Relaxed structures from a DFT study of the intrinsic stacking fault on (111) in a random zinc-blende Zn0.75Cd0.25Se alloy

They can include metastable forms and reference structures, such as a clean host or a free molecule. Learned potentials proposed many of the starting structures, and made any amorphous part.

The alloy (18 Cd, 72 Se and 54 Zn atoms), relaxed in r2SCAN:
144
Lattice="12.2646 -7.0809 0 0 14.1619 0 -2.0441 1.1802 20.0443" pbc="T T T"
Zn 2.058 -1.148 0.423
Zn -0.023 2.289 0.434
Zn 4.028 2.337 0.4
Cd 8.113 2.421 0.404
Zn 10.254 5.945 0.413
Zn 6.06 5.971 0.376
Zn 4.121 9.448 0.441
Zn 8.164 9.411 0.388
Cd 10.24 -1.307 0.508
Zn 6.037 -1.226 0.475
Zn 2.11 5.917 0.465
Cd 0.063 9.5 0.465
Se 4.078 2.215 2.841
Se 6 6.007 2.83
Se 8.183 -4.559 2.854
Se -0.158 2.26 2.893
Se 10.333 5.779 2.884
Se 2.053 6.043 2.929
Se 4.106 9.486 2.923
Se 2.023 12.936 2.908
Se 6.118 -1.171 2.959
Se 8.3 2.261 3.034
Se 10.269 -1.215 3.13
Se 0.026 9.422 3.096
Zn 6.14 -3.508 3.724
Zn 4.04 -0.064 3.708
Cd 8.218 7.117 3.73
Zn 0.009 14.117 3.74
Zn 10.207 -3.562 3.835
Zn 8.192 -0.074 3.806
Cd 1.991 3.531 3.759
Zn 10.257 3.493 3.822
Cd 6.138 3.557 3.786
Zn 0.022 7.081 3.841
Zn 4.062 7.171 3.79
Zn 2.073 10.606 3.76
Se 6.291 -3.591 6.186
Se -0.014 0.109 6.207
Se 3.937 0.086 6.15
Se 2.061 10.47 6.21
Se 10.267 -3.57 6.308
Se 8.266 -0.101 6.27
Se 10.087 3.44 6.27
Se 0.023 7.021 6.299
Se 4.116 7.116 6.272
Se 2.035 3.579 6.4
Se 6.112 3.74 6.409
Se 8.236 7.094 6.37
Zn 6.18 8.269 7.048
Zn 10.25 -5.884 7.142
Cd 4.145 -2.361 7.103
Zn 8.253 -2.411 7.109
Zn 10.258 1.107 7.083
Zn 1.985 1.226 7.116
Cd 6.128 1.202 7.095
Zn 4.036 4.805 7.144
Zn 8.209 4.766 7.147
Zn 2.04 8.184 7.09
Cd -0.029 11.791 7.112
Zn -0.008 4.707 7.165
Se 6.251 8.404 9.491
Se 10.282 -5.898 9.613
Se 8.201 -2.34 9.588
Se 10.343 1.07 9.55
Se 1.981 1.154 9.595
Se -0.019 4.67 9.638
Se 3.963 4.691 9.594
Se 8.334 4.789 9.588
Se 1.935 8.164 9.557
Se 4.074 -2.199 9.73
Se 6.012 1.16 9.719
Se 0.006 11.773 9.746
Zn 8.271 -4.685 10.381
Zn 6.181 -1.172 10.448
Zn 10.245 -1.226 10.437
Zn 3.974 2.356 10.395
Cd 6.128 5.95 10.425
Zn 1.989 -1.149 10.49
Cd 8.236 2.325 10.493
Zn 0.009 2.351 10.465
Zn 1.981 5.863 10.456
Zn 10.285 5.954 10.499
Zn -0.001 9.406 10.459
Cd 4.041 9.442 10.463
Se 8.312 -4.763 12.847
Se 3.97 2.451 12.841
Se 10.294 -1.22 12.916
Se 6.282 -1.126 12.884
Se 0.014 2.345 12.946
Se 2.05 5.89 12.933
Se -0.031 9.419 12.936
Se 1.868 12.907 12.94
Se 10.198 5.923 12.968
Se 8.321 2.306 13.122
Se 6.119 6.114 13.051
Se 3.926 9.397 13.085
Zn 10.261 -3.56 13.73
Cd 4.047 -0.02 13.734
Zn 0.039 7.076 13.706
Zn 8.3 -0.064 13.772
Zn 2 3.56 13.766
Cd 6.129 3.598 13.817
Zn 10.289 3.597 13.802
Zn 8.218 7.138 13.803
Zn 1.936 10.608 13.824
Cd 6.162 10.577 13.818
Zn -0.056 14.182 13.802
Zn 4.013 7.085 13.873
Se 10.132 -3.632 16.199
Se 8.195 -0.195 16.213
Se 2.175 3.451 16.23
Se 0.163 7.123 16.152
Se -0.024 0.048 16.279
Se 10.246 3.744 16.262
Se 4.082 7.102 16.339
Se 8.157 7.167 16.276
Se 2.004 10.639 16.297
Se 3.935 -0.12 16.36
Se 6.142 3.681 16.446
Se 6.064 10.584 16.449
Cd 10.261 1.223 17.038
Zn 8.159 -2.483 17.108
Cd 6.109 1.131 17.121
Zn 2.005 1.158 17.145
Cd 0.012 4.682 17.138
Zn 4.052 4.772 17.149
Zn 8.203 4.856 17.083
Zn 10.205 8.248 17.121
Zn 2.074 8.314 17.115
Zn 0.039 11.887 17.124
Zn 6.117 8.24 17.19
Zn 4.019 11.747 17.2
Se 8.193 4.866 19.535
Se 10.251 -5.917 19.607
Se 8.184 -2.562 19.562
Se 2.026 1.192 19.625
Se 3.891 4.828 19.604
Se 2.016 8.319 19.596
Se 0.164 11.904 19.587
Se 6.01 1.075 19.738
Se -1.936 8.196 19.662
Se 6.118 8.232 19.673
Se 4.089 11.782 19.671
Se -0.051 4.724 19.784

The alloy (18 Cd, 72 Se and 54 Zn atoms), relaxed in r2SCAN:
144
Lattice="12.2646 -7.0809 0 0 14.1619 0 0 -2.3603 20.0441" pbc="T T T"
Zn 6.034 -1.199 0.397
Zn 4.138 2.353 0.448
Zn 8.123 2.466 0.404
Zn 6.164 5.919 0.438
Zn 10.217 5.891 0.395
Zn 8.117 9.397 0.432
Zn 0.026 9.51 0.44
Zn 4.095 9.46 0.436
Zn 2.025 12.939 0.391
Cd 12.25 -4.827 0.467
Cd 10.171 -1.195 0.47
Cd 2.118 5.949 0.479
Se 6.082 -1.321 2.841
Se 8.177 -4.699 2.926
Se 1.884 -1.266 2.859
Se 4.095 2.497 2.915
Se 8.053 2.493 2.857
Se 6.151 5.959 2.921
Se 10.229 6.075 2.856
Se 0.11 9.332 2.909
Se 4.062 9.392 2.916
Se 10.338 -1.296 3.086
Se 0.041 2.335 3.095
Se 2.074 5.879 3.109
Zn 6.088 -3.606 3.692
Zn 8.186 7.131 3.716
Zn 2.055 10.597 3.735
Zn 12.257 -7.088 3.82
Zn 10.24 -3.631 3.833
Cd 4.011 -0.001 3.778
Cd 8.155 0.021 3.758
Zn 2.062 3.534 3.831
Zn 6.099 3.641 3.787
Cd 10.27 3.598 3.754
Zn 0.041 7.036 3.828
Zn 4.118 7.066 3.772
Se 5.987 -3.456 6.139
Se 4.107 6.932 6.219
Se 8.336 7.036 6.179
Se 2.034 10.741 6.204
Se 10.314 -3.65 6.287
Se 12.136 -0.099 6.277
Se 0.05 -0.025 6.297
Se 2.065 3.476 6.292
Se 6.153 3.58 6.27
Se 4.078 0.041 6.411
Se 8.155 0.202 6.393
Se 10.281 3.56 6.388
Zn 8.218 4.735 7.044
Zn 10.299 -5.96 7.119
Zn 4.036 -2.317 7.115
Cd 8.173 -2.332 7.085
Zn 10.25 1.224 7.142
Zn 6.084 1.268 7.142
Zn 0.042 4.648 7.085
Zn 4.077 4.642 7.09
Cd 2.017 8.26 7.113
Cd 6.192 8.264 7.104
Zn 0.035 11.827 7.143
Zn 2.033 1.167 7.172
Se 8.29 4.871 9.488
Se 10.246 -5.884 9.597
Se 4.027 -2.386 9.595
Se 2.021 1.129 9.644
Se 6.004 1.151 9.591
Se 10.38 1.248 9.584
Se 0.124 4.609 9.553
Se 3.973 4.622 9.557
Se 0.064 11.808 9.613
Se 8.059 -2.382 9.709
Se 2.053 8.237 9.748
Se 6.12 8.423 9.73
Zn 8.225 -4.71 10.45
Zn 6.024 -1.187 10.389
Zn 0.023 2.315 10.448
Cd 8.171 2.412 10.407
Zn 10.314 5.93 10.385
Zn 2.055 -1.19 10.472
Cd 10.28 -1.215 10.487
Zn 4.022 2.323 10.457
Zn 2.041 5.869 10.461
Cd 6.078 5.902 10.463
Zn 0.066 9.497 10.494
Zn 4.039 9.475 10.493
Se 6.03 -1.1 12.833
Se 8.324 -4.667 12.887
Se 0.073 2.318 12.929
Se 4.087 2.345 12.934
Se 10.355 5.839 12.851
Se 2.01 5.882 12.938
Se 3.927 9.366 12.943
Se 2.06 -1.199 12.955
Se 12.248 2.384 12.964
Se 8.162 2.567 13.033
Se 10.369 -1.241 13.115
Se 5.961 5.848 13.085
Zn 0.031 -0.026 13.732
Zn 2.081 3.543 13.717
Cd 6.098 -3.559 13.766
Zn 10.339 -3.607 13.78
Zn 4.062 0.009 13.751
Cd 8.184 0.059 13.81
Zn 10.256 3.573 13.81
Cd 8.203 7.028 13.796
Zn 0.06 7.144 13.796
Zn 3.976 7.068 13.827
Zn 2.001 10.632 13.804
Zn 6.058 3.531 13.861
Se 12.15 -7.183 16.202
Se 10.227 -3.729 16.223
Se 4.265 -0.105 16.213
Se 2.207 3.604 16.167
Se 6.134 3.537 16.323
Se 10.187 3.582 16.284
Se 4.037 7.102 16.301
Se 0.007 7.3 16.255
Se 2.038 10.65 16.279
Se 5.995 -3.655 16.394
Se 8.209 0.146 16.437
Se 8.095 7.03 16.426
Cd 2.079 1.119 17.026
Cd 0.026 4.785 17.029
Zn 10.169 -6.022 17.105
Zn 12.243 4.673 17.066
Zn 4.155 4.774 17.106
Zn 2.058 8.325 17.147
Zn 4.05 -2.377 17.165
Cd 8.162 -2.383 17.165
Zn 6.128 1.219 17.167
Zn 10.246 1.287 17.182
Zn 8.155 4.69 17.17
Zn 6.061 8.194 17.195
Se 12.26 4.537 19.525
Se 10.1 -6.003 19.557
Se 6.096 1.236 19.634
Se 8.187 4.695 19.648
Se 4.246 4.817 19.576
Se 2.073 8.252 19.625
Se 4.031 -2.351 19.652
Se 12.259 -2.22 19.651
Se 2.145 1.113 19.652
Se 10.221 1.187 19.669
Se 6.112 8.258 19.662
Se 8.007 -2.259 19.785

The alloy (18 Cd, 72 Se and 54 Zn atoms), relaxed in r2SCAN:
144
Lattice="12.2646 -7.0809 0 0 14.1619 0 2.0441 1.1802 20.0489" pbc="T T T"
Zn 12.239 -4.754 0.423
Zn 2.057 -1.132 0.399
Zn 4.082 2.293 0.436
Zn 8.122 2.377 0.386
Cd 12.205 2.407 0.425
Zn 6.164 5.902 0.405
Zn 10.171 5.971 0.375
Zn 8.221 9.443 0.429
Cd 4.123 9.46 0.442
Zn 6.118 -1.17 0.463
Zn 10.17 -1.243 0.52
Cd 2.064 5.825 0.473
Se 8.157 2.244 2.836
Se 10.094 6.01 2.828
Se 12.263 -4.568 2.881
Se 6.101 -1.232 2.94
Se 3.947 2.262 2.896
Se 6.123 6.047 2.879
Se 8.2 9.489 2.916
Se 2.15 12.859 2.876
Se 10.223 -1.174 2.992
Se 12.385 2.256 3.047
Se 2.096 5.875 3.103
Se 4.107 9.412 3.077
Zn 10.225 -3.514 3.749
Zn 4.087 -0.044 3.747
Zn 8.128 -0.048 3.69
Cd 12.308 7.108 3.748
Zn 12.296 -0.077 3.824
Zn 2.038 3.525 3.816
Cd 6.077 3.555 3.768
Cd 10.222 3.563 3.789
Zn 4.107 7.079 3.837
Zn 8.139 7.168 3.761
Zn 2.083 10.574 3.816
Zn 6.155 10.591 3.756
Se 8.024 0.094 6.14
Se 10.373 -3.591 6.204
Se 4.069 0.111 6.213
Se 6.145 10.463 6.206
Se 12.364 -0.102 6.281
Se 2.093 3.514 6.296
Se 4.115 7.019 6.294
Se 8.199 7.113 6.252
Se 1.917 10.521 6.266
Se 6.124 3.584 6.405
Se 10.204 3.742 6.411
Se 12.323 7.094 6.383
Zn 10.258 8.264 7.048
Cd 8.221 -2.354 7.097
Zn 12.344 -2.416 7.113
Zn 2.073 1.205 7.145
Zn 6.071 1.227 7.113
Cd 10.218 1.201 7.085
Zn 8.127 4.81 7.143
Zn 12.303 4.764 7.148
Zn 2.091 8.191 7.086
Zn 6.131 8.18 7.09
Cd 4.062 11.792 7.117
Zn 4.077 4.707 7.165
Se 10.331 8.402 9.492
Se 12.289 -2.344 9.59
Se 2.105 1.184 9.616
Se 6.064 1.155 9.593
Se 4.066 4.671 9.638
Se 8.049 4.695 9.591
Se 12.428 4.786 9.589
Se 2.172 8.15 9.554
Se 6.023 8.166 9.559
Se 8.155 -2.201 9.726
Se 10.098 1.157 9.708
Se 4.096 11.775 9.751
Zn 12.354 -4.692 10.38
Zn 10.264 -1.175 10.436
Zn 8.062 2.356 10.379
Zn 2.066 5.853 10.44
Cd 10.22 5.946 10.419
Zn 6.078 -1.146 10.498
Cd 12.323 2.32 10.484
Zn 4.094 2.355 10.47
Zn 6.066 5.866 10.456
Zn 4.089 9.409 10.466
Cd 8.127 9.444 10.475
Zn 2.11 13.035 10.503
Se 12.401 -4.777 12.846
Se 8.064 2.451 12.823
Se 10.365 -1.128 12.87
Se 2.116 5.859 12.919
Se 6.133 5.895 12.933
Se 4.061 9.428 12.944
Se 5.964 -1.248 12.95
Se 4.101 2.358 12.954
Se 10.222 6.106 13.045
Se 2.03 13.003 12.974
Se 12.411 2.3 13.112
Se 8.022 9.394 13.098
Cd 8.145 -0.009 13.74
Zn 2.069 3.52 13.739
Zn 4.119 7.085 13.711
Cd 10.264 -3.581 13.815
Zn 12.38 -0.069 13.759
Zn 4.037 0.032 13.802
Zn 6.104 3.562 13.756
Cd 10.22 3.59 13.809
Zn 12.314 7.127 13.819
Zn 6.032 10.613 13.835
Zn 2.103 10.675 13.808
Zn 8.113 7.068 13.858
Se 12.261 -0.197 16.198
Se 6.301 3.448 16.219
Se 1.916 3.451 16.211
Se 4.23 7.141 16.159
Se 4.063 0.072 16.278
Se 8.191 7.065 16.32
Se 12.25 7.15 16.294
Se 6.1 10.647 16.312
Se 2.039 10.821 16.269
Se 10.18 -3.567 16.445
Se 8.046 -0.099 16.365
Se 10.231 3.661 16.435
Cd 4.109 4.661 17.037
Zn 2.022 1.175 17.148
Zn 6.105 1.165 17.146
Zn 12.258 4.842 17.131
Cd 2.042 8.298 17.051
Zn 6.194 8.293 17.062
Zn 4.101 11.899 17.079
Zn 8.139 -2.401 17.177
Zn 12.242 -2.445 17.179
Cd 10.216 1.133 17.187
Zn 8.168 4.75 17.198
Zn 10.201 8.247 17.153
Se 6.231 8.195 19.519
Se 4.087 11.943 19.528
Se 8.323 -2.282 19.633
Se 2.028 1.174 19.64
Se 6.152 1.164 19.629
Se 12.105 4.836 19.597
Se 10.196 8.296 19.625
Se 12.284 -2.376 19.656
Se 14.174 1.088 19.675
Se 4.084 4.527 19.663
Se 8.117 4.718 19.678
Se 10.215 1.172 19.814

The alloy (18 Cd, 72 Se and 54 Zn atoms), relaxed in r2SCAN:
144
Lattice="12.2646 -7.0809 0 0 14.1619 0 0 -2.3603 20.0405" pbc="T T T"
Zn 10.197 -5.935 0.405
Zn 4.08 -2.336 0.37
Zn 2.037 1.165 0.419
Zn 6.056 1.203 0.416
Cd 10.182 1.253 0.394
Zn 8.144 4.76 0.405
Zn 6.148 8.219 0.432
Zn 0.033 11.943 0.387
Zn 8.093 -2.488 0.463
Cd 12.251 -2.443 0.471
Zn 4.171 4.688 0.45
Cd 2.125 8.326 0.48
Se 4.101 -2.482 2.831
Se 10.222 -5.948 2.89
Se 8.18 -2.563 2.933
Se 1.91 1.262 2.88
Se 6.101 1.34 2.866
Se 4.049 4.72 2.924
Se 8.061 4.788 2.875
Se 6.117 8.202 2.918
Se 0.158 11.912 2.854
Se 10.382 1.134 3.004
Se 12.252 -2.386 3.097
Se 2.066 8.256 3.122
Zn 6.092 -3.625 3.696
Zn 8.181 7.097 3.714
Zn 12.254 -7.052 3.774
Zn 10.243 -3.645 3.788
Cd 4.033 -0.016 3.778
Cd 8.164 -0.04 3.755
Zn 2.043 3.54 3.783
Zn 6.084 3.617 3.786
Cd 10.26 3.634 3.782
Zn 4.108 7.033 3.77
Zn 2.074 10.646 3.766
Zn 0.052 7.028 3.862
Se 5.966 -3.462 6.145
Se 4.091 6.902 6.219
Se 8.328 7.034 6.182
Se 2.022 10.765 6.233
Se 10.319 -3.653 6.252
Se 12.133 -0.119 6.305
Se 0.041 0.001 6.263
Se 2.07 3.471 6.256
Se 6.159 3.566 6.273
Se 4.083 0.034 6.413
Se 8.159 0.179 6.393
Se 10.276 3.573 6.413
Zn 10.29 -5.952 7.108
Cd 8.171 -2.359 7.077
Zn 4.032 -2.314 7.142
Zn 2.033 1.169 7.149
Zn 10.246 1.223 7.138
Zn 6.094 1.252 7.141
Zn 0.049 4.626 7.084
Zn 4.079 4.619 7.094
Zn 8.208 4.738 7.062
Cd 2.015 8.267 7.102
Cd 6.172 8.251 7.098
Zn 0.023 11.861 7.147
Se 0.125 4.601 9.548
Se 8.281 4.869 9.505
Se 10.242 -5.881 9.585
Se 4.028 -2.387 9.616
Se 2.021 1.13 9.625
Se 6.011 1.145 9.591
Se 10.376 1.25 9.583
Se 3.971 4.616 9.557
Se 0.059 11.822 9.615
Se 8.058 -2.39 9.702
Se 2.05 8.239 9.742
Se 6.109 8.417 9.726
Zn 8.217 -4.718 10.44
Zn 6.031 -1.189 10.396
Zn 0.022 2.31 10.438
Zn 4.024 2.314 10.446
Cd 8.172 2.408 10.425
Zn 10.307 5.938 10.386
Zn 2.053 -1.181 10.472
Cd 10.279 -1.217 10.474
Zn 2.039 5.87 10.453
Cd 6.068 5.901 10.476
Zn 0.063 9.503 10.484
Zn 4.032 9.469 10.505
Se 6.037 -1.096 12.842
Se 8.315 -4.668 12.876
Se 0.072 2.325 12.916
Se 4.097 2.344 12.922
Se 2.01 5.886 12.931
Se 10.355 5.858 12.852
Se 2.058 -1.182 12.955
Se 12.247 2.394 12.955
Se 3.916 9.364 12.958
Se 10.369 -1.24 13.103
Se 8.172 2.563 13.051
Se 5.961 5.851 13.098
Zn 0.031 -0.009 13.737
Zn 2.089 3.541 13.691
Cd 6.093 -3.56 13.761
Zn 10.331 -3.607 13.762
Zn 4.066 0.014 13.753
Cd 8.192 0.051 13.835
Zn 10.265 3.594 13.805
Cd 8.202 7.036 13.81
Zn 0.058 7.15 13.783
Zn 3.971 7.062 13.847
Zn 1.991 10.651 13.799
Zn 6.064 3.529 13.863
Se 2.219 3.589 16.135
Se 12.153 -7.141 16.209
Se 10.215 -3.73 16.204
Se 4.269 -0.099 16.214
Se 0.003 7.303 16.241
Se 6.145 3.526 16.327
Se 10.206 3.625 16.278
Se 4.025 7.081 16.326
Se 2.016 10.689 16.274
Se 5.981 -3.667 16.389
Se 8.1 7.042 16.439
Se 8.229 0.117 16.465
Cd 0.033 4.772 16.96
Zn 10.169 -6.001 17.133
Zn 4.048 -2.374 17.149
Cd 2.089 1.129 17.054
Zn 10.251 1.329 17.142
Zn 4.151 4.738 17.116
Zn 12.242 4.734 17.102
Zn 2.049 8.358 17.101
Cd 8.15 -2.419 17.185
Zn 6.146 1.206 17.163
Zn 8.159 4.698 17.161
Zn 6.055 8.185 17.194
Se 12.258 -9.352 19.577
Se 10.085 -5.99 19.593
Se 4.057 -2.351 19.63
Se 6.163 1.165 19.625
Se 10.243 1.395 19.609
Se 4.21 4.631 19.586
Se 0.031 4.716 19.571
Se 8.169 4.716 19.632
Se 2.028 8.429 19.556
Se 2.195 1.115 19.682
Se 6.061 8.195 19.658
Se 8.023 -2.483 19.81

The alloy (18 Cd, 72 Se and 54 Zn atoms), relaxed in r2SCAN:
144
Lattice="12.2646 -7.0809 0 0 14.1619 0 2.0441 1.1802 20.0446" pbc="T T T"
Zn 0.037 11.915 0.345
Zn 2.087 1.171 0.417
Zn 6.069 1.151 0.406
Zn 4.15 4.702 0.419
Zn 8.166 4.776 0.374
Zn 6.147 8.225 0.418
Cd 2.136 8.323 0.429
Zn 10.17 8.25 0.39
Zn 4.088 11.844 0.446
Zn 8.092 -2.454 0.474
Cd 12.255 -2.44 0.464
Cd 10.17 1.251 0.493
Se 12.422 4.666 2.793
Se 8.163 4.868 2.831
Se 6.129 1.058 2.865
Se 2.19 1.266 2.88
Se 3.959 4.813 2.879
Se 6.084 8.24 2.898
Se 10.104 8.327 2.866
Se 4.094 11.791 2.939
Se 8.155 -2.432 2.953
Se 12.259 -2.406 3.09
Se 10.226 1.017 3.118
Se 2.043 8.243 3.063
Zn 8.115 -0.091 3.733
Zn 4.105 -0.018 3.746
Cd 12.287 7.118 3.745
Zn 6.11 10.567 3.714
Zn 10.198 -3.55 3.783
Zn 2.061 3.55 3.807
Cd 6.085 3.536 3.774
Cd 10.246 3.574 3.787
Zn 4.085 7.086 3.79
Zn 8.129 7.145 3.758
Zn 2.087 10.593 3.766
Zn 12.315 -0.07 3.855
Se 10.351 -3.597 6.239
Se 4.061 0.119 6.215
Se 7.995 0.064 6.18
Se 6.098 10.44 6.173
Se 1.896 10.519 6.226
Se 12.379 -0.102 6.309
Se 2.098 3.528 6.291
Se 4.106 7.012 6.258
Se 8.194 7.105 6.253
Se 6.128 3.572 6.411
Se 10.21 3.741 6.412
Se 12.314 7.103 6.383
Cd 8.169 -2.393 7.11
Zn 12.34 -2.42 7.119
Zn 2.065 1.216 7.138
Zn 6.058 1.221 7.141
Cd 10.206 1.19 7.067
Zn 8.13 4.802 7.144
Zn 12.304 4.771 7.143
Zn 2.103 8.2 7.083
Zn 6.116 8.166 7.076
Zn 10.247 8.256 7.068
Cd 4.034 11.792 7.1
Zn 4.083 4.71 7.16
Se 2.178 8.156 9.548
Se 6.02 8.161 9.544
Se 10.331 8.393 9.509
Se 12.288 -2.345 9.595
Se 2.102 1.193 9.611
Se 6.062 1.156 9.615
Se 4.069 4.675 9.632
Se 8.055 4.688 9.593
Se 12.432 4.785 9.582
Se 8.146 -2.211 9.736
Se 10.098 1.154 9.698
Se 4.094 11.777 9.736
Zn 12.353 -4.69 10.39
Zn 10.259 -1.176 10.432
Zn 8.07 2.351 10.393
Zn 2.068 5.857 10.432
Zn 6.071 5.863 10.448
Cd 10.225 5.934 10.429
Zn 6.072 -1.151 10.504
Cd 12.321 2.317 10.475
Zn 4.09 2.361 10.474
Zn 4.093 9.412 10.457
Cd 8.121 9.432 10.478
Zn 2.112 13.043 10.491
Se 8.077 2.442 12.838
Se 12.397 -4.767 12.857
Se 10.361 -1.127 12.869
Se 2.119 5.865 12.912
Se 6.14 5.887 12.924
Se 4.06 9.427 12.932
Se 5.954 -1.255 12.956
Se 4.1 2.361 12.958
Se 2.027 13.013 12.959
Se 12.415 2.304 13.104
Se 10.223 6.102 13.054
Se 8.009 9.384 13.1
Zn 2.071 3.53 13.74
Zn 4.13 7.084 13.694
Cd 10.244 -3.58 13.81
Zn 12.38 -0.066 13.752
Zn 4.031 0.033 13.804
Cd 8.136 -0.025 13.753
Zn 6.111 3.556 13.754
Cd 10.231 3.589 13.83
Zn 12.315 7.133 13.818
Zn 6.023 10.606 13.842
Zn 2.108 10.688 13.787
Zn 8.111 7.061 13.864
Se 4.255 7.141 16.138
Se 12.272 -0.188 16.191
Se 6.318 3.445 16.217
Se 1.925 3.479 16.214
Se 2.062 10.847 16.246
Se 4.056 0.076 16.279
Se 8.193 7.055 16.326
Se 12.26 7.165 16.292
Se 6.083 10.629 16.32
Se 10.14 -3.57 16.441
Se 8.035 -0.125 16.38
Se 10.27 3.667 16.459
Cd 4.13 4.672 17.034
Cd 2.07 8.322 16.984
Zn 12.208 -2.451 17.134
Zn 2.025 1.202 17.138
Zn 6.099 1.162 17.133
Zn 12.3 4.858 17.137
Zn 10.203 8.243 17.141
Zn 6.203 8.283 17.092
Zn 4.114 11.907 17.101
Zn 8.099 -2.423 17.216
Cd 10.209 1.128 17.154
Zn 8.19 4.739 17.195
Se 12.12 -2.426 19.592
Se 6.114 1.173 19.609
Se 2.045 1.279 19.624
Se 12.289 4.905 19.602
Se 6.266 8.176 19.555
Se 2.048 8.271 19.597
Se 10.207 8.266 19.606
Se 4.108 11.98 19.555
Se 4.232 4.655 19.66
Se 8.208 4.688 19.668
Se 8.103 11.754 19.687
Se 10.094 1.066 19.772

The alloy (18 Cd, 72 Se and 54 Zn atoms), relaxed in r2SCAN:
144
Lattice="12.2646 -7.0809 0 0 14.1619 0 -2.0441 1.1802 20.0457" pbc="T T T"
Zn 4.089 -2.327 0.434
Zn 2.064 1.117 0.391
Cd -0.032 4.644 0.443
Zn 4.181 4.718 0.402
Zn 8.202 4.726 0.356
Zn 6.135 8.241 0.402
Zn 10.216 8.248 0.383
Cd 2.136 8.313 0.43
Zn 0.01 11.91 0.442
Zn 8.1 -2.457 0.457
Zn 6.082 1.139 0.456
Cd 10.179 1.254 0.466
Se 2.052 1.039 2.847
Se 8.33 4.654 2.806
Se 10.368 -5.806 2.851
Se 8.17 -2.422 2.931
Se 6.119 1.013 2.929
Se 4.086 4.887 2.851
Se 6.014 8.322 2.873
Se 0.009 11.794 2.935
Se 4.068 11.754 2.919
Se 10.21 1.165 3.093
Se -0.142 4.804 3.059
Se 2.001 8.258 3.062
Zn 6.122 -3.533 3.726
Zn 4.051 -0.079 3.709
Cd 8.209 7.117 3.73
Zn 0.014 14.147 3.731
Zn 10.184 -3.542 3.827
Zn 8.184 -0.087 3.765
Cd 2.032 3.511 3.78
Cd 6.153 3.529 3.758
Zn 10.262 3.517 3.777
Zn 4.061 7.148 3.82
Zn 2.033 10.612 3.754
Zn -0.025 7.103 3.865
Se 6.267 -3.587 6.193
Se 8.27 -0.107 6.239
Se -0.026 0.133 6.204
Se 3.926 0.084 6.154
Se 10.077 3.447 6.234
Se 2.02 10.474 6.209
Se 10.247 -3.553 6.304
Se 0.009 7.029 6.319
Se 4.113 7.108 6.3
Se 2.043 3.574 6.422
Se 6.121 3.731 6.387
Se 8.226 7.105 6.372
Zn 10.237 -5.865 7.14
Cd 4.11 -2.367 7.103
Zn 8.231 -2.405 7.112
Zn 10.244 1.121 7.078
Zn 1.979 1.222 7.133
Cd 6.132 1.19 7.074
Zn 8.207 4.772 7.131
Zn 2.032 8.188 7.096
Zn 6.172 8.275 7.063
Cd -0.059 11.814 7.112
Zn -0.014 4.705 7.158
Zn 4.05 4.791 7.154
Se 10.333 1.077 9.545
Se 6.245 8.412 9.505
Se 10.278 -5.886 9.611
Se 8.194 -2.334 9.587
Se 1.975 1.152 9.61
Se -0.022 4.672 9.635
Se 3.969 4.686 9.601
Se 8.335 4.792 9.573
Se 1.931 8.165 9.562
Se 4.06 -2.206 9.731
Se 6.008 1.156 9.7
Se -0.003 11.779 9.745
Zn 8.268 -4.678 10.387
Zn 6.168 -1.173 10.438
Zn 10.242 -1.221 10.429
Zn 3.977 2.35 10.395
Cd 6.133 5.951 10.421
Cd 8.224 2.331 10.481
Zn 0.004 2.359 10.475
Zn 1.981 5.861 10.451
Zn 10.279 5.965 10.491
Zn -0.007 9.409 10.454
Cd 4.032 9.441 10.485
Zn 1.982 13.01 10.501
Se 3.987 2.442 12.841
Se 8.315 -4.76 12.854
Se 10.295 -1.218 12.91
Se 6.274 -1.132 12.872
Se 2.056 5.885 12.928
Se -0.029 9.421 12.931
Se 0.016 2.357 12.96
Se 10.202 5.935 12.959
Se 6.133 6.105 13.048
Se 1.869 12.904 12.953
Se 8.326 2.306 13.107
Se 3.918 9.385 13.108
Zn 10.255 -3.55 13.745
Zn 8.292 -0.066 13.749
Cd 4.05 -0.025 13.749
Zn 0.043 7.076 13.696
Zn 2.022 3.556 13.763
Cd 6.142 3.593 13.827
Zn 10.289 3.608 13.779
Zn 8.222 7.139 13.81
Zn 1.928 10.607 13.847
Cd 6.158 10.575 13.813
Zn -0.053 14.19 13.804
Zn 4.026 7.061 13.873
Se 0.166 7.124 16.141
Se 10.111 -3.607 16.22
Se 8.177 -0.192 16.187
Se 2.222 3.446 16.228
Se 10.247 3.763 16.235
Se -0.023 0.069 16.28
Se 4.108 7.052 16.338
Se 8.161 7.167 16.282
Se 1.981 10.635 16.326
Se 3.949 -0.124 16.374
Se 6.047 10.577 16.443
Se 6.186 3.666 16.456
Cd 10.246 1.237 16.964
Zn 8.118 -2.461 17.116
Zn 2.019 1.162 17.139
Cd 0.041 4.667 17.084
Zn 8.226 4.859 17.11
Zn 2.11 8.285 17.076
Zn 10.2 8.263 17.116
Zn 0.012 11.911 17.132
Cd 6.12 1.13 17.157
Zn 4.105 4.73 17.198
Zn 6.114 8.236 17.179
Zn 4.01 11.739 17.2
Se 2.176 8.183 19.534
Se 10.219 -5.845 19.593
Se 8.027 -2.44 19.571
Se 2.043 1.17 19.615
Se 10.23 1.189 19.574
Se 8.233 4.896 19.568
Se -0.007 11.986 19.597
Se 0.148 4.639 19.718
Se 4.132 4.669 19.672
Se 6.13 8.253 19.656
Se 4.019 11.762 19.667
Se 6.009 1.066 19.776
